Relaxed surfaces of La2Pt3Si (R-3m)

Miller indices refer to the conventional cell with roughly a = 5.8 Å, c = 12.2 Å. A slab's termination, or an adsorbate's site, needn't be the most stable one. Unless it was free, the lattice is the bulk crystal's, which may come from another functional.

A (20-25) slab (20 La, 30 Pt and 10 Si atoms), relaxed in RPBE with the first 18 atoms held:
60
Lattice="11.4346 0 0 -2.8586 11.877 0 0 0 24.5425" pbc="T T F"
La 0 3.487 11.189
La 5.717 3.487 11.189
Si 0 8.437 11.381
Si 5.717 8.437 11.381
La 2.859 1.51 11.573
La 8.576 1.51 11.573
Pt 2.859 4.608 12.271
Pt 8.576 4.608 12.271
Pt -1.429 10.546 12.271
Pt 1.429 10.546 12.271
Pt 4.288 10.546 12.271
Pt 7.147 10.546 12.271
La 2.859 7.705 12.969
La 8.576 7.705 12.969
Si 0 0.778 13.161
Si 5.717 0.778 13.161
La 0 5.728 13.354
La 5.717 5.728 13.354
La 0.001 5.51 8.071
La 5.708 5.468 8.121
Si -0.01 0.991 8.311
Pt 1.481 2.866 8.599
Pt 9.938 2.871 8.592
La -0.016 11.547 8.842
La 5.727 11.552 8.832
Pt 4.302 2.576 8.899
Pt 7.121 2.578 8.899
Pt 0.01 8.624 8.907
Pt 5.705 8.619 8.902
La 8.572 9.13 9.552
La 2.861 9.173 9.644
Si 2.894 4.484 9.765
Si 8.539 4.489 9.765
Pt 5.718 0.392 10.31
Pt -1.431 6.445 10.501
Pt 1.429 6.439 10.508
Pt 4.283 6.436 10.488
Pt 7.154 6.443 10.476
Pt 0.002 0.307 10.577
Pt 4.288 2.776 14.034
Pt 7.149 2.77 14.041
Pt 5.715 8.908 13.966
Pt 1.434 2.779 14.054
Pt 9.998 2.772 14.067
Pt -0.001 8.823 14.233
Si 2.823 4.731 14.778
Si 8.613 4.726 14.777
La 2.856 0.042 14.899
La 8.58 0.085 14.99
Pt 0.012 0.596 15.64
Pt 5.707 0.591 15.636
Pt -1.404 6.637 15.643
Pt 1.416 6.639 15.643
La 2.875 9.545 15.7
La 8.567 9.54 15.71
Pt 4.236 6.349 15.943
Pt 7.214 6.344 15.951
Si 5.727 8.224 16.232
La 0.009 3.747 16.422
La 5.717 3.705 16.472

A (20-25) slab with CO added as an adsorbate (1 C, 20 La, 1 O, 30 Pt and 10 Si atoms), relaxed in RPBE with the first 33 atoms held:
62
Lattice="11.4346 0 0 -2.8586 11.877 0 0 0 24.5425" pbc="T T F"
La 0.001 5.51 6.821
La 5.708 5.468 6.871
Si -0.01 0.991 7.061
Pt 1.481 2.866 7.349
Pt 9.938 2.871 7.342
Pt 4.302 2.576 7.649
Pt 7.121 2.578 7.649
La -0.016 11.547 7.592
La 5.727 11.552 7.582
Pt 0.01 8.624 7.657
Pt 5.705 8.619 7.652
La 8.572 9.13 8.302
La 2.861 9.173 8.394
Si 2.894 4.484 8.515
Si 8.539 4.489 8.515
Pt 5.718 0.392 9.06
Pt 4.283 6.436 9.238
Pt 7.154 6.443 9.226
Pt 0.002 0.307 9.327
Pt -1.431 6.445 9.251
Pt 1.429 6.439 9.258
La 0 3.487 9.939
La 5.717 3.487 9.939
Si 0 8.437 10.131
Si 5.717 8.437 10.131
La 2.859 1.51 10.323
La 8.576 1.51 10.323
Pt 2.859 4.608 11.021
Pt 8.576 4.608 11.021
Pt -1.429 10.546 11.021
Pt 1.429 10.546 11.021
Pt 4.288 10.546 11.021
Pt 7.147 10.546 11.021
Si -0.006 0.549 11.935
Si 5.723 0.504 11.94
La 2.882 7.932 11.892
La 8.553 7.933 11.865
La -0.01 5.759 12.16
La 5.726 5.749 12.269
Pt 5.72 8.818 12.693
Pt 7.137 2.587 12.803
Pt 10.003 2.586 12.797
Pt 1.409 2.674 12.759
Pt 4.314 2.668 12.769
Pt 0.006 8.891 12.905
Si 8.576 4.524 13.493
Si 2.858 4.568 13.501
La 2.857 0.022 13.69
La 5.705 11.687 13.816
Pt 0.026 0.28 14.419
Pt 5.676 0.269 14.43
Pt -1.433 6.281 14.698
Pt 1.419 6.291 14.697
C -0.016 7.865 14.74
Pt 4.179 6.202 14.817
Pt 7.255 6.165 14.818
Si 5.738 8.039 14.926
La -0.011 3.437 15.173
La 5.719 3.461 15.214
La 2.315 9.238 15.336
La 9.081 9.247 15.302
O -0.024 8.747 15.877

A (20-25) slab with CO added as an adsorbate (1 C, 20 La, 1 O, 30 Pt and 10 Si atoms), relaxed in RPBE with the first 33 atoms held:
62
Lattice="11.4346 0 0 -2.8586 11.877 0 0 0 24.5425" pbc="T T F"
La 0.001 5.51 6.821
La 5.708 5.468 6.871
Si -0.01 0.991 7.061
Pt 1.481 2.866 7.349
Pt 9.938 2.871 7.342
Pt 4.302 2.576 7.649
Pt 7.121 2.578 7.649
La -0.016 11.547 7.592
La 5.727 11.552 7.582
Pt 0.01 8.624 7.657
Pt 5.705 8.619 7.652
La 8.572 9.13 8.302
La 2.861 9.173 8.394
Si 2.894 4.484 8.515
Si 8.539 4.489 8.515
Pt 5.718 0.392 9.06
Pt 4.283 6.436 9.238
Pt 7.154 6.443 9.226
Pt 0.002 0.307 9.327
Pt -1.431 6.445 9.251
Pt 1.429 6.439 9.258
La 0 3.487 9.939
La 5.717 3.487 9.939
Si 0 8.437 10.131
Si 5.717 8.437 10.131
La 2.859 1.51 10.323
La 8.576 1.51 10.323
Pt 2.859 4.608 11.021
Pt 8.576 4.608 11.021
Pt -1.429 10.546 11.021
Pt 1.429 10.546 11.021
Pt 4.288 10.546 11.021
Pt 7.147 10.546 11.021
Si 5.722 0.501 11.838
La 2.825 7.841 11.769
La 8.566 8.002 11.9
Si 0.009 0.477 12.062
La 5.744 5.704 12.29
La -0.02 5.664 12.52
Pt 1.448 2.579 12.686
Pt 5.594 8.749 12.689
Pt 10.022 2.533 12.765
Pt 4.343 2.612 12.762
Pt 7.143 2.552 12.755
Pt 0.057 8.639 12.76
Si 8.524 4.416 13.479
Si 2.929 4.453 13.494
La 0.072 11.704 13.718
La 5.81 11.641 13.769
Pt 5.856 0.418 14.369
Pt 8.627 11.629 14.443
C 0.364 9.499 14.755
Pt 4.205 5.981 14.899
Pt 7.296 5.99 14.901
Si 5.779 7.84 14.863
Pt 1.409 5.437 15.059
Pt 10.055 5.407 15.081
La 2.763 9.338 15.149
La 0.137 2.776 15.244
La 5.75 3.367 15.281
La -1.631 8.339 15.518
O 0.61 8.797 15.964

A (20-25) slab with CO added as an adsorbate (1 C, 20 La, 1 O, 30 Pt and 10 Si atoms), relaxed in RPBE with the first 33 atoms held:
62
Lattice="11.4346 0 0 -2.8586 11.877 0 0 0 24.5425" pbc="T T F"
La 0.001 5.51 6.821
La 5.708 5.468 6.871
Si -0.01 0.991 7.061
Pt 1.481 2.866 7.349
Pt 9.938 2.871 7.342
Pt 4.302 2.576 7.649
Pt 7.121 2.578 7.649
La -0.016 11.547 7.592
La 5.727 11.552 7.582
Pt 0.01 8.624 7.657
Pt 5.705 8.619 7.652
La 8.572 9.13 8.302
La 2.861 9.173 8.394
Si 2.894 4.484 8.515
Si 8.539 4.489 8.515
Pt 5.718 0.392 9.06
Pt 4.283 6.436 9.238
Pt 7.154 6.443 9.226
Pt 0.002 0.307 9.327
Pt -1.431 6.445 9.251
Pt 1.429 6.439 9.258
La 0 3.487 9.939
La 5.717 3.487 9.939
Si 0 8.437 10.131
Si 5.717 8.437 10.131
La 2.859 1.51 10.323
La 8.576 1.51 10.323
Pt 2.859 4.608 11.021
Pt 8.576 4.608 11.021
Pt -1.429 10.546 11.021
Pt 1.429 10.546 11.021
Pt 4.288 10.546 11.021
Pt 7.147 10.546 11.021
Si 5.712 0.525 11.834
Si -0.018 0.645 11.89
La 5.676 5.684 12.123
La 2.815 7.894 12.076
La 8.56 7.883 12.085
Pt -0.017 8.543 12.508
Pt 7.044 2.621 12.728
Pt 5.674 8.675 12.716
Pt 4.296 2.579 12.788
Pt 1.418 2.547 12.88
Pt 9.981 2.617 12.872
Si 2.893 4.403 13.451
Si 8.456 4.409 13.456
La -0.048 5.576 13.595
Pt 8.817 10.824 13.706
La 5.65 11.734 13.697
La 0.316 11.303 13.753
Pt 5.69 0.553 14.409
Pt 7.77 6.254 14.749
Si 5.624 7.305 14.705
Pt -1.459 7.96 14.749
Pt 3.515 6.24 14.764
Pt 1.399 7.995 14.794
La -0.035 1.433 15.067
La 5.676 3.834 15.179
La 3.645 9.684 15.804
La 7.657 9.268 16.01
C 5.801 10.966 15.975
O 5.621 10.281 17.125

A (20-25) slab with CO added as an adsorbate (1 C, 20 La, 1 O, 30 Pt and 10 Si atoms), relaxed in RPBE with the first 33 atoms held:
62
Lattice="11.4346 0 0 -2.8586 11.877 0 0 0 24.5425" pbc="T T F"
La 0.001 5.51 6.821
La 5.708 5.468 6.871
Si -0.01 0.991 7.061
Pt 1.481 2.866 7.349
Pt 9.938 2.871 7.342
Pt 4.302 2.576 7.649
Pt 7.121 2.578 7.649
La -0.016 11.547 7.592
La 5.727 11.552 7.582
Pt 0.01 8.624 7.657
Pt 5.705 8.619 7.652
La 8.572 9.13 8.302
La 2.861 9.173 8.394
Si 2.894 4.484 8.515
Si 8.539 4.489 8.515
Pt 5.718 0.392 9.06
Pt 4.283 6.436 9.238
Pt 7.154 6.443 9.226
Pt 0.002 0.307 9.327
Pt -1.431 6.445 9.251
Pt 1.429 6.439 9.258
La 0 3.487 9.939
La 5.717 3.487 9.939
Si 0 8.437 10.131
Si 5.717 8.437 10.131
La 2.859 1.51 10.323
La 8.576 1.51 10.323
Pt 2.859 4.608 11.021
Pt 8.576 4.608 11.021
Pt -1.429 10.546 11.021
Pt 1.429 10.546 11.021
Pt 4.288 10.546 11.021
Pt 7.147 10.546 11.021
Si 5.747 0.497 11.866
La 8.485 7.944 11.887
Si 0.077 0.467 12.085
La 2.802 8.034 12.126
La 5.725 5.728 12.282
La 0.029 5.63 12.518
Pt 1.514 2.528 12.691
Pt -0.126 8.73 12.658
Pt 5.609 8.789 12.716
Pt 7.178 2.545 12.77
Pt 10.062 2.537 12.774
Pt 4.376 2.552 12.804
Si 2.997 4.441 13.484
Si 8.564 4.421 13.467
La 0.263 11.629 13.79
La 5.95 11.649 13.774
C 1.172 8.866 14.211
Pt 5.987 0.33 14.403
Pt -2.571 11.478 14.417
Pt 4.27 5.959 14.921
Pt 7.411 6.039 14.874
Si 5.854 7.836 14.886
Pt -1.289 5.395 15.085
Pt 1.485 5.386 15.062
La 0.266 2.67 15.21
La 5.834 3.359 15.268
La -1.41 8.244 15.353
O 0.799 9.136 15.541
La 3.192 9.396 15.553

A (20-25) slab (20 La, 30 Pt and 10 Si atoms), relaxed in RPBE with the first 33 atoms held:
60
Lattice="11.4346 0 0 -2.8586 11.877 0 0 0 24.5425" pbc="T T F"
La 0.001 5.51 6.821
La 5.708 5.468 6.871
Si -0.01 0.991 7.061
Pt 1.481 2.866 7.349
Pt 9.938 2.871 7.342
Pt 4.302 2.576 7.649
Pt 7.121 2.578 7.649
La -0.016 11.547 7.592
La 5.727 11.552 7.582
Pt 0.01 8.624 7.657
Pt 5.705 8.619 7.652
La 8.572 9.13 8.302
La 2.861 9.173 8.394
Si 2.894 4.484 8.515
Si 8.539 4.489 8.515
Pt 5.718 0.392 9.06
Pt 4.283 6.436 9.238
Pt 7.154 6.443 9.226
Pt 0.002 0.307 9.327
Pt -1.431 6.445 9.251
Pt 1.429 6.439 9.258
La 0 3.487 9.939
La 5.717 3.487 9.939
Si 0 8.437 10.131
Si 5.717 8.437 10.131
La 2.859 1.51 10.323
La 8.576 1.51 10.323
Pt 2.859 4.608 11.021
Pt 8.576 4.608 11.021
Pt -1.429 10.546 11.021
Pt 1.429 10.546 11.021
Pt 4.288 10.546 11.021
Pt 7.147 10.546 11.021
Si 5.724 0.568 11.822
La 2.836 7.846 11.769
La 8.601 7.851 11.761
Si 0.007 0.642 11.917
La 0.001 5.751 12.055
La 5.724 5.821 12.267
Pt 1.436 2.741 12.791
Pt 4.305 2.747 12.767
Pt 7.139 2.743 12.773
Pt 10.006 2.736 12.8
Pt 5.714 8.941 12.762
Pt -0.007 8.827 13.043
Si 2.817 4.698 13.511
Si 8.626 4.691 13.51
La 2.862 0.016 13.668
La 8.584 0.082 13.746
Pt 5.713 0.56 14.329
Pt 0.017 0.56 14.4
Pt -1.391 6.62 14.388
Pt 1.417 6.635 14.384
La 8.553 9.504 14.643
La 2.904 9.499 14.651
Pt 4.194 6.269 14.786
Pt 7.265 6.27 14.788
Si 5.729 8.12 14.987
La 0.01 3.726 15.142
La 5.721 3.591 15.224
